Relaxed crystal structures

CrFe3 (Pm-3m), relaxed in OFR2:
{"group": "Pm-3m", "cell": {"a": 3.505}, "sites": [["Cr", "1a", 0, 0, 0], ["Fe", "3c", 0, 0.5, 0.5]]}
